Relaxed point defects in SnO2 (Pbcn)

Each is one defect in a periodic cell, named by the atoms that it adds and removes. Nearby atoms may have rearranged, and its site needn't be the most stable one. Unless it was free, the lattice is the bulk crystal's, which may come from another functional.

One O vacancy (O63Sn32), relaxed in r2SCAN:
95
Lattice="9.4628 -5.7439 0 18.9256 0 0 -9.4628 11.4878 10.4772" pbc="T T T"
O 8.182 -3.472 0.426
O 17.645 -3.468 0.421
O 22.381 -3.483 0.415
O 3.647 -0.617 0.426
O 8.357 -0.596 0.418
O 13.12 -0.575 0.388
O 12.845 -3.507 0.478
O 17.88 -0.563 0.473
Sn 7.1 -1.925 1.317
Sn 16.582 -1.879 1.315
Sn 21.291 -1.928 1.321
Sn 11.868 -1.839 1.271
Sn 4.742 0.95 1.322
Sn 9.449 0.96 1.312
Sn 14.206 0.973 1.318
Sn 0.118 1.07 1.405
O 10.516 -0.662 2.2
O 5.829 -0.616 2.22
O 15.259 -0.616 2.212
O 20.035 -0.642 2.248
O 10.743 2.234 2.215
O 6.004 2.276 2.204
O 15.472 2.265 2.227
O 8.224 -2.284 3.026
O 12.859 -2.252 3.007
O 17.64 -2.261 3.043
O 22.385 -2.269 3.043
O 3.642 0.614 3.03
O 8.365 0.619 3.034
O 13.083 0.605 3.022
O 17.825 0.603 3.064
Sn 18.912 -0.962 3.945
Sn 23.654 -0.954 3.937
Sn 9.435 -0.931 3.946
Sn 14.175 -0.949 3.934
Sn 2.298 1.904 3.881
Sn 7.081 1.93 3.928
Sn 11.826 1.923 3.944
Sn 16.56 1.915 3.947
O 5.805 0.625 4.823
O 10.541 0.617 4.834
O 15.26 0.62 4.83
O 1.241 3.487 4.808
O 5.987 3.489 4.83
O 10.735 3.48 4.844
O 15.486 3.497 4.827
O 19.995 0.596 4.851
O 3.409 2.248 5.607
O 8.172 2.252 5.656
O 12.913 2.254 5.667
O 17.639 2.255 5.673
O -1.105 5.137 5.663
O 3.625 5.122 5.653
O 8.359 5.12 5.67
O 13.102 5.121 5.659
Sn 2.341 3.812 6.54
Sn -4.755 6.716 6.533
Sn 7.082 3.815 6.556
Sn 11.822 3.824 6.562
Sn 16.558 3.825 6.563
Sn -0.007 6.696 6.563
Sn 4.726 6.69 6.559
Sn 9.446 6.686 6.567
O 15.277 5.144 7.431
O 10.73 7.994 7.449
O 1.071 5.122 7.455
O 5.809 5.128 7.453
O 10.541 5.125 7.465
O -3.464 8.001 7.452
O 1.272 8.005 7.459
O 5.999 8.008 7.457
O 3.443 3.492 8.261
O 8.178 3.498 8.278
O 12.904 3.504 8.301
O 17.635 3.515 8.297
O -1.09 6.375 8.286
O 3.641 6.369 8.281
O 8.366 6.375 8.292
O 13.103 6.376 8.265
Sn 14.213 4.82 9.149
Sn 4.719 4.795 9.174
Sn 9.445 4.803 9.181
Sn 18.918 4.824 9.213
Sn -2.361 7.678 9.183
Sn 2.361 7.668 9.175
Sn 7.088 7.688 9.182
Sn 11.822 7.676 9.171
O 1.108 6.37 10.078
O 5.801 6.383 10.066
O 10.555 6.357 10.08
O 15.288 6.372 10.072
O -3.462 9.243 10.073
O 1.26 9.234 10.098
O 10.739 9.236 10.075
O 5.998 9.254 10.082
